Relaxed point defects in CaMgSeS (R3m)

Each is one defect in a periodic cell, named by the atoms that it adds and removes. Nearby atoms may have rearranged, and its site needn't be the most stable one. Unless it was free, the lattice is the bulk crystal's, which may come from another functional.

S in place of one Ca atom (Ca11Mg12S13Se12, charge -3, atomic moments summing to 0.6 μB), relaxed in r2SCAN+rVV10:
48
Lattice="-7.861 2.2693 -6.4207 -1.9652 -7.9424 -6.4207 -9.8262 1.1346 6.4207" pbc="T T T"
Mg -9.895 -3.433 -9.477
S -11.783 -2.261 -8.058
S -9.879 -5.704 -7.984
S -5.832 -5.713 -8.002
S -7.862 -2.2 -8.006
Ca -3.841 -4.667 -6.401
Ca -16.031 -4.537 -6.434
Ca -11.84 -4.538 -6.393
Ca -7.845 -4.533 -6.436
Ca -9.779 -1.043 -6.412
Ca -5.951 -1.022 -6.4
Se -7.858 -6.819 -4.683
Se -13.872 -3.408 -4.734
Se -9.828 -3.393 -4.687
Se -5.859 -3.392 -4.627
Se -11.821 -0.016 -4.64
Se -3.975 -6.824 -4.497
Se -7.887 -0.027 -4.507
Se -17.578 -3.352 -4.11
Mg -11.812 -2.205 -3.211
Mg -13.716 1.09 -3.195
Mg -13.766 -5.673 -3.059
Mg -5.929 -5.725 -3.125
Mg -7.915 -2.272 -3.135
Mg -3.904 -2.258 -3.078
Mg -9.811 1.141 -3.062
Mg -5.95 1.08 -3.055
Mg -15.592 -2.195 -3.021
Mg -10.025 -5.787 -2.769
S -11.944 -4.255 -1.994
S -15.56 1.998 -1.968
S -7.87 -4.543 -1.756
S -2.017 -1.164 -1.741
S -13.773 -1.149 -1.64
S -9.869 -1.146 -1.639
S -5.886 -1.133 -1.639
S -11.832 2.243 -1.631
Ca -5.945 -3.432 -0.066
S -10.802 -6.188 -0.027
Ca -9.969 -3.639 -0.025
Ca -11.832 -0.022 0.01
Ca -7.884 -0.043 0.027
Ca -3.83 -0.007 0.011
Se -7.918 -2.363 1.696
Se -11.787 -2.309 1.817
Se -9.866 1.109 1.812
Se -13.787 1.151 1.816
Mg -9.83 -1.14 3.367

S in place of one Mg atom (Ca12Mg11S13Se12, charge +2), loosely relaxed in r2SCAN+rVV10:
48
Lattice="-7.861 2.2693 -6.4207 -1.9652 -7.9424 -6.4207 -9.8262 1.1346 6.4207" pbc="T T T"
Mg -9.822 -3.4 -9.521
S -9.832 -5.68 -8.071
S -5.901 -5.681 -8.062
S -7.867 -2.272 -8.061
S -11.755 -2.25 -8.076
Ca -11.835 -4.52 -6.496
Ca -7.826 -4.522 -6.487
Ca -9.821 -1.069 -6.477
Ca -19.636 -4.528 -6.414
Ca -15.744 -4.529 -6.43
Ca -3.938 -4.537 -6.365
Ca -13.739 -1.127 -6.389
Ca -5.895 -1.15 -6.364
Se -3.992 -6.818 -4.587
Se -17.704 -3.417 -4.589
Se -13.748 -3.416 -4.61
Se -5.911 -3.418 -4.585
Se -7.894 -0.055 -4.593
Se -11.79 -0.002 -4.602
Se -8.009 -6.726 -4.481
Se -9.825 -3.583 -4.478
S -9.822 -5.681 -3.381
Mg -15.738 -2.281 -3.114
Mg -3.904 -2.258 -3.127
Mg -9.828 1.127 -3.086
Mg -5.889 1.131 -3.102
Mg -13.8 -5.594 -3.019
Mg -5.845 -5.607 -3.01
Mg -11.891 -2.267 -3.016
Mg -7.773 -2.264 -3.012
Mg -13.803 1.044 -3.016
S -11.841 -4.517 -1.663
S -7.812 -4.512 -1.672
S -9.842 -1.148 -1.67
S -5.857 -1.117 -1.655
S -1.933 -1.118 -1.683
S -15.728 2.214 -1.661
S -11.807 2.259 -1.672
S -13.797 -1.158 -1.649
Ca -7.864 -0.054 -0.076
Ca -11.844 -0.033 -0.075
Ca -3.867 -0.033 -0.058
Ca -9.826 -3.434 -0.01
Se -7.865 -2.263 1.812
Se -11.746 -2.22 1.812
Se -13.688 1.143 1.812
Se -9.668 1.221 1.937
Mg -9.781 -1.213 3.402

S in place of one Mg atom (Ca12Mg11S13Se12, charge -4), relaxed in r2SCAN+rVV10:
48
Lattice="-7.861 2.2693 -6.4207 -1.9652 -7.9424 -6.4207 -9.8262 1.1346 6.4207" pbc="T T T"
Mg -9.787 -3.417 -9.508
S -6.019 -5.639 -8.062
S -7.888 -2.403 -8.059
S -11.648 -2.255 -8.083
S -9.871 -5.701 -8.044
Ca -15.886 -4.424 -6.74
Ca -9.742 -1.101 -6.425
Ca -7.953 -4.595 -6.311
Ca -11.796 -4.532 -6.348
Ca -4.062 -4.478 -6.315
Ca -5.907 -1.294 -6.31
Ca -13.564 -1.026 -6.32
Se -13.86 -3.395 -4.708
Se -7.788 -6.894 -4.639
Se -3.874 -6.813 -4.603
Se -17.713 -3.426 -4.576
Se -5.92 -3.424 -4.55
Se -9.858 -3.304 -4.633
Se -11.708 0.042 -4.551
Se -7.834 0.047 -4.605
Mg -13.761 -5.628 -3.172
Mg -5.903 -5.692 -3.079
Mg -11.871 -2.354 -3.115
Mg -15.767 -2.295 -3.094
Mg -7.869 -2.266 -3.078
Mg -3.89 -2.249 -3.086
Mg -13.869 1.103 -3.117
Mg -9.785 1.156 -3.071
Mg -5.886 1.168 -3.089
S -9.787 -5.66 -1.905
S -13.764 -1.139 -1.697
S -9.801 -1.125 -1.681
S -1.97 -1.138 -1.71
S -5.812 -1.021 -1.661
S -15.793 1.648 -1.65
S -11.768 2.282 -1.675
S -12.355 -4.293 -1.649
S -7.286 -4.208 -1.628
Ca -11.606 -6.704 -0.368
Ca -9.806 -3.606 -0.32
Ca -11.806 -0.017 -0.043
Ca -3.856 0.048 -0.003
Ca -7.859 -0.013 0.069
Se -7.9 -2.364 1.714
Se -9.905 1.088 1.741
Se -11.773 -2.299 1.775
Se -13.762 1.164 1.774
Mg -9.793 -1.157 3.241

S in place of one Mg atom (Ca12Mg11S13Se12, charge -1, atomic moments summing to 0.6 μB), relaxed in r2SCAN+rVV10:
48
Lattice="-7.861 2.2693 -6.4207 -1.9652 -7.9424 -6.4207 -9.8262 1.1346 6.4207" pbc="T T T"
Mg -9.827 -3.416 -9.503
S -9.856 -5.694 -8.095
S -5.941 -5.677 -8.097
S -11.809 -2.284 -8.098
S -7.884 -2.309 -8.098
Ca -15.793 -4.581 -6.442
Ca -11.773 -4.558 -6.355
Ca -7.926 -4.579 -6.371
Ca -4.002 -4.509 -6.409
Ca -5.902 -1.215 -6.412
Ca -9.821 -1.127 -6.448
Ca -13.668 -1.086 -6.319
Se -7.787 -6.863 -4.657
Se -9.831 -3.317 -4.657
Se -3.88 -6.837 -4.642
Se -17.706 -3.419 -4.595
Se -13.813 -3.412 -4.646
Se -5.908 -3.414 -4.62
Se -11.762 0.012 -4.576
Se -7.857 0.051 -4.642
Mg -5.818 -5.775 -3.212
Mg -7.902 -2.158 -3.21
Mg -13.752 -5.7 -3.144
Mg -15.747 -2.288 -3.086
Mg -11.785 -2.318 -3.12
Mg -3.948 -2.282 -3.088
Mg -9.82 1.133 -3.077
Mg -5.902 1.134 -3.084
Mg -13.791 1.159 -3.119
S -9.355 -5.386 -1.986
S -7.566 -4.388 -1.773
S -12.034 -4.462 -1.653
S -9.809 -1.161 -1.667
S -13.764 -1.143 -1.707
S -5.915 -1.146 -1.679
S -1.981 -1.146 -1.693
S -15.771 2.022 -1.652
S -11.8 2.289 -1.667
Ca -11.743 -6.783 -0.112
Ca -9.899 -3.447 -0.015
Ca -11.81 -0.014 -0.019
Ca -3.918 -0.005 -0.027
Ca -7.867 0.02 0.065
Se -11.824 -2.293 1.808
Se -7.892 -2.319 1.775
Se -13.789 1.113 1.806
Se -9.895 1.091 1.771
Mg -9.843 -1.119 3.277

Se in place of one Ca atom (Ca11Mg12S12Se13, charge -2), relaxed in r2SCAN+rVV10:
48
Lattice="-7.861 2.2693 -6.4207 -1.9652 -7.9424 -6.4207 -9.8262 1.1346 6.4207" pbc="T T T"
Mg -9.785 -3.453 -9.508
S -5.855 -5.695 -8.051
S -9.806 -5.715 -8.003
S -11.784 -2.287 -8.021
S -7.845 -2.26 -8.043
Ca -15.818 -4.561 -6.381
Ca -11.796 -4.568 -6.398
Ca -7.837 -4.554 -6.435
Ca -13.765 -1.151 -6.412
Ca -9.778 -1.069 -6.415
Ca -5.955 -1.037 -6.394
Ca -4.037 -4.497 -6.287
Se -7.782 -6.853 -4.669
Se -9.789 -3.397 -4.679
Se -13.762 -3.429 -4.627
Se -5.948 -3.382 -4.551
Se -11.808 0.004 -4.594
Se -7.878 0.007 -4.544
Se -17.584 -3.426 -4.427
Se -3.989 -6.844 -4.333
Mg -9.664 -5.839 -3.175
Mg -11.791 -2.187 -3.159
Mg -15.695 -2.298 -3.076
Mg -3.947 -2.314 -3.062
Mg -7.894 -2.222 -3.088
Mg -13.794 1.116 -3.074
Mg -5.918 1.11 -3.087
Mg -13.703 -5.764 -3.036
Mg -5.91 -5.687 -2.999
Mg -9.798 1.083 -3.038
S -11.476 -4.502 -2.193
S -2.058 -1.283 -1.811
S -15.648 2.215 -1.752
S -7.838 -4.572 -1.665
S -13.765 -1.179 -1.652
S -9.844 -1.18 -1.639
S -5.857 -1.135 -1.611
S -11.826 2.222 -1.589
Se -12.282 -5.519 -0.299
Ca -9.978 -3.628 0.008
Ca -11.805 -0.052 0.024
Ca -7.842 -0.07 0.008
Ca -3.683 0.012 -0.009
Se -11.796 -2.308 1.823
Se -7.891 -2.331 1.78
Se -9.818 1.048 1.759
Se -13.76 1.109 1.819
Mg -9.817 -1.13 3.375

Se in place of one Ca atom (Ca11Mg12S12Se13, charge -4), loosely relaxed in r2SCAN+rVV10:
48
Lattice="-7.861 2.2693 -6.4207 -1.9652 -7.9424 -6.4207 -9.8262 1.1346 6.4207" pbc="T T T"
Mg -9.852 -3.427 -9.506
S -5.855 -5.72 -8.085
S -7.857 -2.236 -8.065
S -9.802 -5.67 -7.994
S -11.824 -2.253 -7.936
Se -2.666 -7.57 -6.753
Ca -7.797 -4.556 -6.459
Ca -11.811 -4.527 -6.379
Ca -13.75 -1.09 -6.379
Ca -9.732 -0.95 -6.421
Ca -15.851 -4.561 -6.35
Se -13.784 -3.375 -4.668
Se -5.911 -3.449 -4.663
Se -9.739 -3.339 -4.746
Se -7.846 -6.797 -4.621
Se -11.783 0.087 -4.587
Se -7.822 -0.044 -4.472
Se -17.628 -3.387 -4.443
Se -4.165 -6.695 -4.135
Mg -4.126 -2.429 -3.195
Mg -11.765 -2.081 -3.226
Mg -9.865 -5.664 -3.064
Mg -15.67 -2.306 -3.077
Mg -7.863 -2.223 -3.084
Mg -5.852 1.104 -3.1
Mg -13.777 1.151 -3.044
Mg -9.747 1.172 -3.041
Mg -6.027 -5.658 -2.907
Mg -13.428 -5.891 -2.666
S -11.581 -4.079 -2.032
S -2.312 -1.523 -2.042
S -15.626 2.222 -1.769
S -13.792 -1.155 -1.658
S -7.869 -4.516 -1.643
S -5.893 -1.13 -1.606
S -9.794 -1.049 -1.61
S -11.876 2.219 -1.502
Ca -13.532 -3.799 -0.023
Ca -9.896 -3.543 0.004
Ca -11.842 -0.071 0.045
Ca -7.825 -0.003 0.044
Ca -3.526 0 -0.01
Ca -15.76 0.066 -0.001
Se -11.795 -2.388 1.731
Se -7.897 -2.282 1.794
Se -13.801 1.108 1.774
Se -9.84 1.113 1.836
Mg -9.864 -1.095 3.426

Se in place of one Ca atom (Ca11Mg12S12Se13, charge +1, atomic moments summing to 0.7 μB), loosely relaxed in r2SCAN+rVV10:
48
Lattice="-7.861 2.2693 -6.4207 -1.9652 -7.9424 -6.4207 -9.8262 1.1346 6.4207" pbc="T T T"
Se -9.77 -5.707 -12.608
Mg -9.902 -3.369 -9.475
S -9.824 -5.67 -8.103
S -5.91 -5.631 -8.129
S -7.839 -2.306 -8.136
S -11.816 -2.24 -8.083
Ca -9.835 -1.128 -6.475
Ca -15.739 -4.592 -6.436
Ca -3.913 -4.573 -6.403
Ca -11.792 -4.525 -6.407
Ca -7.866 -4.539 -6.426
Ca -13.763 -1.14 -6.395
Se -17.906 -3.499 -4.742
Se -7.898 0.227 -4.74
Se -7.852 -6.805 -4.636
Se -13.796 -3.422 -4.587
Se -9.81 -3.369 -4.597
Se -5.939 -3.356 -4.619
Se -11.782 0.011 -4.629
Se -4.018 -6.763 -4.528
Mg -13.716 -5.698 -3.065
Mg -9.838 -5.733 -3.073
Mg -5.973 -5.649 -3.057
Mg -3.962 -2.282 -3.129
Mg -11.777 -2.249 -3.123
Mg -13.716 1.133 -3.131
Mg -7.867 -2.443 -2.974
Mg -15.556 -2.183 -2.969
Mg -5.863 1.122 -3.029
Mg -9.894 1.191 -3.041
S -15.603 2.199 -1.783
S -9.784 -1.12 -1.72
S -5.924 -1.137 -1.707
S -11.77 -4.613 -1.638
S -7.866 -4.585 -1.628
S -13.683 -1.147 -1.64
S -1.879 -1.099 -1.63
S -11.784 2.277 -1.644
Ca -15.7 0.031 -0.051
Ca -9.854 -3.387 -0.034
Ca -11.768 0.011 0.02
Ca -7.855 -0.005 0.011
Ca -3.901 0.015 -0.024
Se -11.793 -2.261 1.827
Se -7.89 -2.334 1.8
Se -13.766 1.129 1.834
Se -9.818 1.139 1.803
Mg -9.788 -1.106 3.345

Se in place of one Ca atom (Ca11Mg12S12Se13, charge -1, atomic moments summing to 0.6 μB), loosely relaxed in r2SCAN+rVV10:
48
Lattice="-7.861 2.2693 -6.4207 -1.9652 -7.9424 -6.4207 -9.8262 1.1346 6.4207" pbc="T T T"
Mg -9.816 -3.417 -9.462
S -5.821 -5.697 -8.058
S -7.849 -2.271 -8.054
S -9.807 -5.706 -8.035
S -11.785 -2.278 -8.042
Ca -15.814 -4.57 -6.416
Ca -11.79 -4.561 -6.414
Ca -7.838 -4.554 -6.424
Ca -13.763 -1.154 -6.414
Ca -9.787 -1.067 -6.412
Ca -5.947 -1.055 -6.412
Ca -3.933 -4.552 -6.327
Se -7.808 -6.84 -4.656
Se -13.769 -3.441 -4.622
Se -9.819 -3.414 -4.639
Se -5.903 -3.402 -4.585
Se -11.814 -0.004 -4.599
Se -7.875 -0.008 -4.555
Se -4.007 -6.862 -4.388
Se -17.619 -3.431 -4.449
Mg -9.73 -5.821 -3.176
Mg -13.782 -5.795 -3.143
Mg -3.916 -2.29 -3.066
Mg -11.793 -2.188 -3.149
Mg -7.882 -2.24 -3.115
Mg -13.777 1.129 -3.076
Mg -9.799 1.06 -3.057
Mg -5.938 1.078 -3.089
Mg -5.94 -5.651 -3.02
Mg -15.666 -2.268 -3.048
S -11.654 -4.588 -2.07
S -2.031 -1.202 -1.764
S -15.652 2.217 -1.764
S -7.872 -4.56 -1.662
S -13.756 -1.188 -1.649
S -9.851 -1.181 -1.642
S -5.871 -1.15 -1.643
S -11.81 2.244 -1.622
Se -11.972 -5.619 -0.053
Ca -9.89 -3.498 0.033
Ca -7.84 -0.055 -0.003
Ca -11.818 -0.038 0.009
Ca -3.806 -0.025 -0.015
Se -9.824 1.061 1.742
Se -11.783 -2.293 1.837
Se -7.877 -2.318 1.797
Se -13.784 1.111 1.801
Mg -9.819 -1.101 3.386

Se in place of one Ca atom (Ca11Mg12S12Se13, charge -3, atomic moments summing to 0.6 μB), relaxed in r2SCAN+rVV10:
48
Lattice="-7.861 2.2693 -6.4207 -1.9652 -7.9424 -6.4207 -9.8262 1.1346 6.4207" pbc="T T T"
Se -11.951 -4.487 -10.547
Mg -9.787 -3.429 -9.487
S -5.858 -5.712 -8.085
S -7.849 -2.257 -8.068
S -9.78 -5.698 -7.992
S -11.806 -2.239 -7.98
Se -2.757 -7.383 -6.445
Ca -15.842 -4.558 -6.37
Ca -7.792 -4.557 -6.442
Ca -11.804 -4.535 -6.416
Ca -13.749 -1.105 -6.388
Ca -5.937 -1.062 -6.416
Ca -9.75 -1.011 -6.424
Se -13.776 -3.399 -4.671
Se -9.748 -3.371 -4.732
Se -7.827 -6.816 -4.627
Se -5.873 -3.436 -4.639
Se -11.785 0.054 -4.585
Se -17.606 -3.398 -4.452
Se -7.837 -0.054 -4.488
Mg -4.022 -2.363 -3.16
Mg -11.767 -2.154 -3.219
Mg -9.845 -5.676 -3.115
Mg -15.671 -2.303 -3.09
Mg -7.851 -2.24 -3.088
Mg -5.879 1.107 -3.101
Mg -6.028 -5.63 -2.965
Mg -9.761 1.093 -3.023
Mg -13.805 1.158 -3.039
Mg -13.572 -5.778 -2.802
S -11.643 -4.216 -2.03
S -2.167 -1.408 -1.974
S -7.868 -4.518 -1.654
S -13.786 -1.154 -1.663
S -15.693 2.255 -1.743
S -9.81 -1.109 -1.614
S -5.86 -1.135 -1.613
S -11.877 2.225 -1.538
Ca -13.618 -3.642 -0.022
Ca -9.923 -3.571 -0.004
Ca -11.833 -0.058 0.034
Ca -7.821 -0.026 0.033
Ca -3.61 0.008 -0.001
Se -11.788 -2.369 1.754
Se -7.891 -2.295 1.79
Se -13.784 1.114 1.789
Se -9.836 1.113 1.802
Mg -9.834 -1.13 3.362

Se in place of one Mg atom (Ca12Mg11S12Se13, charge +2), relaxed in r2SCAN+rVV10:
48
Lattice="-7.861 2.2693 -6.4207 -1.9652 -7.9424 -6.4207 -9.8262 1.1346 6.4207" pbc="T T T"
Mg -9.826 -3.405 -9.519
S -9.825 -5.676 -8.078
S -5.886 -5.681 -8.071
S -11.781 -2.258 -8.076
S -7.861 -2.26 -8.069
Ca -11.82 -4.528 -6.474
Ca -7.83 -4.527 -6.474
Ca -9.825 -1.089 -6.466
Ca -15.717 -4.54 -6.39
Ca -3.95 -4.532 -6.373
Ca -5.897 -1.16 -6.372
Ca -13.739 -1.128 -6.383
Ca -7.865 2.264 -6.384
Se -3.97 -6.815 -4.599
Se -17.697 -3.413 -4.59
Se -13.742 -3.411 -4.597
Se -5.916 -3.421 -4.584
Se -11.782 0.001 -4.606
Se -7.882 -0.037 -4.601
Se -7.931 -6.769 -4.53
Se -9.821 -3.489 -4.534
Se -9.828 -5.679 -3.205
Mg -13.811 -5.642 -3.054
Mg -15.729 -2.277 -3.104
Mg -3.926 -2.27 -3.105
Mg -11.847 -2.237 -3.053
Mg -13.751 1.063 -3.054
Mg -9.82 1.134 -3.081
Mg -5.894 1.131 -3.099
Mg -5.838 -5.648 -3.048
Mg -7.807 -2.238 -3.049
S -11.789 -4.547 -1.676
S -7.864 -4.543 -1.687
S -13.773 -1.146 -1.651
S -9.836 -1.144 -1.666
S -5.878 -1.135 -1.656
S -1.943 -1.122 -1.678
S -15.726 2.276 -1.679
S -11.803 2.261 -1.666
Ca -7.863 -0.036 -0.053
Ca -9.823 -3.404 0.03
Ca -11.822 -0.021 -0.049
Ca -3.889 -0.025 -0.045
Se -7.855 -2.259 1.825
Se -11.778 -2.241 1.813
Se -13.721 1.127 1.813
Se -9.751 1.173 1.893
Mg -9.826 -1.202 3.367

Se in place of one Mg atom (Ca12Mg11S12Se13, charge -4), relaxed in r2SCAN+rVV10:
48
Lattice="-7.861 2.2693 -6.4207 -1.9652 -7.9424 -6.4207 -9.8262 1.1346 6.4207" pbc="T T T"
Mg -9.767 -3.387 -9.506
S -9.905 -5.668 -8.059
S -11.66 -2.251 -8.098
S -7.888 -2.258 -8.102
S -6.38 -5.424 -8.025
Ca -15.944 -4.306 -6.826
Ca -11.811 -4.527 -6.404
Ca -5.894 -1.239 -6.442
Ca -9.783 -1.035 -6.424
Ca -8.065 -4.484 -6.256
Ca -4.136 -4.415 -6.23
Ca -13.443 -1.02 -6.248
Se -13.836 -3.484 -4.678
Se -9.939 -3.193 -4.685
Se -7.724 -6.787 -4.632
Se -17.686 -3.383 -4.628
Se -7.8 0.067 -4.632
Se -11.637 0.256 -4.643
Se -3.858 -6.757 -4.491
Se -5.985 -3.327 -4.538
Mg -13.76 -6.006 -3.48
Mg -5.847 -5.639 -3.068
Mg -15.724 -2.331 -3.068
Mg -7.931 -2.259 -3.056
Mg -3.939 -2.27 -3.086
Mg -13.681 1.183 -3.141
Mg -9.779 1.16 -3.072
Mg -5.922 1.207 -3.076
Mg -11.848 -3.34 -2.826
Se -10.199 -5.144 -1.958
S -1.95 -1.325 -1.83
S -13.686 -1.275 -1.706
S -5.75 -1.003 -1.655
S -15.675 1.88 -1.689
S -7.258 -4.203 -1.55
S -9.679 -1.086 -1.634
S -11.813 2.3 -1.646
S -13.216 -4.966 -1.476
Ca -11.683 -6.735 -0.229
Ca -3.693 0.264 -0.17
Ca -11.776 -0.051 -0.131
Ca -9.573 -3.372 -0.017
Ca -7.718 0.029 0.045
Se -9.826 1.027 1.648
Se -11.743 -2.308 1.701
Se -13.81 1.129 1.691
Se -7.734 -2.298 1.827
Mg -9.751 -1.163 3.282

Ca in place of one S atom (Ca13Mg12S11Se12, charge +2), relaxed in r2SCAN+rVV10:
48
Lattice="-7.861 2.2693 -6.4207 -1.9652 -7.9424 -6.4207 -9.8262 1.1346 6.4207" pbc="T T T"
Mg -9.788 -2.751 -9.477
Ca -9.836 -5.687 -9.211
S -11.783 -2.244 -8.054
S -5.855 -5.679 -8.02
S -7.849 -2.229 -8.023
Ca -15.741 -4.535 -6.398
Ca -3.92 -4.519 -6.381
Ca -9.827 -1.122 -6.35
Ca -5.874 -1.133 -6.384
Ca -11.799 -4.508 -6.325
Ca -7.842 -4.525 -6.304
Se -11.975 -0.104 -4.689
Se -7.842 -6.825 -4.551
Se -13.808 -3.428 -4.579
Se -9.834 -3.376 -4.551
Se -5.875 -3.391 -4.55
Se -3.897 -6.83 -4.499
Se -17.726 -3.425 -4.475
Se -7.861 0.036 -4.506
Mg -13.665 -5.674 -3.063
Mg -9.817 -5.666 -3.084
Mg -5.924 -5.665 -3.061
Mg -11.855 -2.352 -3.067
Mg -7.869 -2.292 -3.063
Mg -3.928 -2.266 -3.051
Mg -10.389 0.821 -3.119
Mg -5.303 0.847 -3.06
Mg -13.864 1.125 -3.066
Mg -15.687 -2.247 -3.041
S -7.896 -4.555 -1.651
S -9.81 -1.148 -1.667
S -11.806 2.296 -1.665
S -11.794 -4.536 -1.622
S -13.749 -1.128 -1.644
S -5.874 -1.131 -1.634
S -1.978 -1.138 -1.639
S -15.723 2.27 -1.622
Ca -11.707 0.049 -0.068
Ca -5.984 -3.452 -0.034
Ca -9.834 -3.418 0.02
Ca -7.84 -0.019 0.099
Ca -3.921 -0.004 0.071
Se -11.778 -2.103 1.728
Se -13.604 1.062 1.726
Se -7.91 -2.3 1.842
Se -9.801 1.151 1.851
Mg -9.784 -1.054 3.359
Ca -9.836 1.13 6.388

Ca in place of one S atom (Ca13Mg12S11Se12, charge +4), relaxed in r2SCAN+rVV10:
48
Lattice="-7.861 2.2693 -6.4207 -1.9652 -7.9424 -6.4207 -9.8262 1.1346 6.4207" pbc="T T T"
Mg -9.755 -2.733 -9.582
Ca -9.881 -5.714 -9.14
S -11.715 -2.327 -8.057
S -5.964 -5.664 -7.979
S -7.892 -2.33 -7.981
Ca -15.759 -4.544 -6.432
Ca -3.906 -4.52 -6.385
Ca -9.824 -1.116 -6.364
Ca -5.87 -1.12 -6.387
Ca -11.982 -4.387 -6.171
Ca -7.671 -4.425 -6.113
Se -12.033 -0.137 -4.738
Se -7.857 -6.823 -4.584
Se -9.841 -3.39 -4.584
Se -3.867 -6.855 -4.469
Se -13.916 -3.399 -4.53
Se -5.789 -3.342 -4.469
Se -7.869 0.075 -4.479
Se -17.791 -3.465 -4.394
Mg -10.421 0.8 -3.254
Mg -5.271 0.867 -3.163
Mg -13.658 -5.686 -3.09
Mg -9.817 -5.665 -3.084
Mg -5.891 -5.671 -3.052
Mg -11.91 -2.344 -3.079
Mg -7.859 -2.26 -3.055
Mg -3.852 -2.222 -3.062
Mg -13.882 1.074 -3.077
Mg -15.743 -2.279 -2.951
S -7.904 -4.559 -1.676
S -1.961 -1.129 -1.67
S -9.727 -1.05 -1.682
S -15.729 2.256 -1.65
S -11.682 2.317 -1.68
S -11.808 -4.534 -1.65
S -13.747 -1.128 -1.636
S -5.911 -1.029 -1.64
Ca -6.001 -3.461 -0.089
Ca -11.69 0.06 -0.119
Ca -9.85 -3.428 -0.012
Ca -3.915 -0.004 0.057
Ca -7.826 -0.238 0.253
Se -11.751 -2.064 1.686
Se -13.558 1.067 1.685
Se -9.749 1.18 1.767
Se -7.937 -2.409 1.892
Mg -9.791 -1.043 3.333
Ca -9.836 1.13 6.374

Ca in place of one S atom (Ca13Mg12S11Se12, charge -2), relaxed in r2SCAN+rVV10:
48
Lattice="-7.861 2.2693 -6.4207 -1.9652 -7.9424 -6.4207 -9.8262 1.1346 6.4207" pbc="T T T"
Ca -9.876 -5.704 -9.49
Mg -9.761 -2.861 -9.129
S -5.575 -5.585 -8.069
S -11.984 -2.131 -8.075
S -7.626 -2.037 -8.072
Ca -11.712 -4.591 -6.705
Ca -7.895 -4.557 -6.694
Ca -9.839 -1.194 -6.383
Ca -15.77 -4.503 -6.332
Ca -13.822 -1.171 -6.34
Se -5.948 -3.432 -4.671
Se -7.918 -6.782 -4.644
Se -4.01 -6.784 -4.616
Se -13.701 -3.453 -4.631
Se -9.833 -3.462 -4.644
Se -7.876 -0.081 -4.618
Se -11.856 -0.036 -4.608
Se -17.657 -3.382 -4.536
Mg -13.63 -5.666 -3.065
Mg -9.802 -5.656 -3.085
Mg -5.992 -5.647 -3.114
Mg -11.789 -2.385 -3.098
Mg -7.888 -2.361 -3.114
Mg -4.02 -2.319 -3.081
Mg -15.598 -2.196 -3.075
Mg -13.86 1.198 -3.099
Mg -10.36 0.837 -2.721
Mg -5.392 0.921 -2.706
S -5.872 -1.367 -1.652
S -11.757 -4.582 -1.622
S -7.894 -4.554 -1.648
S -9.933 -1.429 -1.647
S -1.997 -1.151 -1.637
S -13.691 -1.094 -1.64
S -15.747 2.325 -1.623
S -12.107 2.329 -1.646
Ca -7.868 0.1 -0.285
Ca -3.991 0.021 0.038
Ca -0.047 -0.025 -0.027
Ca -11.686 0.064 0.028
Ca -9.819 -3.456 0.087
Ca -13.68 -3.354 0.082
Ca -15.641 0.042 0.078
Se -7.876 -2.194 1.789
Se -9.764 1.171 1.817
Se -11.761 -2.179 1.861
Se -13.667 1.117 1.86
Mg -9.759 -1.027 3.355

Ca in place of one S atom (Ca13Mg12S11Se12, charge +3, atomic moments summing to 0.2 μB), relaxed in r2SCAN+rVV10:
48
Lattice="-7.861 2.2693 -6.4207 -1.9652 -7.9424 -6.4207 -9.8262 1.1346 6.4207" pbc="T T T"
Mg -9.766 -2.734 -9.545
Ca -9.867 -5.704 -9.167
S -11.742 -2.288 -8.061
S -5.909 -5.673 -8.005
S -7.872 -2.277 -8.008
Ca -15.739 -4.543 -6.413
Ca -3.923 -4.518 -6.381
Ca -9.826 -1.119 -6.357
Ca -5.876 -1.136 -6.383
Ca -11.853 -4.467 -6.246
Ca -7.792 -4.496 -6.222
Se -12.014 -0.127 -4.724
Se -13.845 -3.422 -4.566
Se -7.838 -6.829 -4.547
Se -3.882 -6.845 -4.479
Se -9.836 -3.371 -4.547
Se -5.851 -3.377 -4.521
Se -7.868 0.058 -4.487
Se -17.758 -3.445 -4.421
Mg -10.417 0.802 -3.211
Mg -13.667 -5.678 -3.07
Mg -9.819 -5.667 -3.076
Mg -5.908 -5.666 -3.057
Mg -11.88 -2.349 -3.073
Mg -7.863 -2.277 -3.06
Mg -3.903 -2.251 -3.056
Mg -5.278 0.858 -3.126
Mg -13.872 1.102 -3.071
Mg -15.699 -2.255 -3.01
S -7.902 -4.558 -1.66
S -9.764 -1.082 -1.676
S -1.975 -1.137 -1.65
S -11.725 2.303 -1.674
S -11.802 -4.531 -1.625
S -13.749 -1.128 -1.644
S -5.891 -1.072 -1.642
S -15.724 2.26 -1.626
Ca -5.996 -3.458 -0.065
Ca -11.695 0.056 -0.095
Ca -9.84 -3.412 0.007
Ca -3.918 -0.004 0.064
Ca -7.832 -0.087 0.178
Se -11.772 -2.078 1.701
Se -13.579 1.057 1.699
Se -9.787 1.158 1.838
Se -7.922 -2.335 1.856
Mg -9.788 -1.054 3.352
Ca -9.838 1.129 6.384
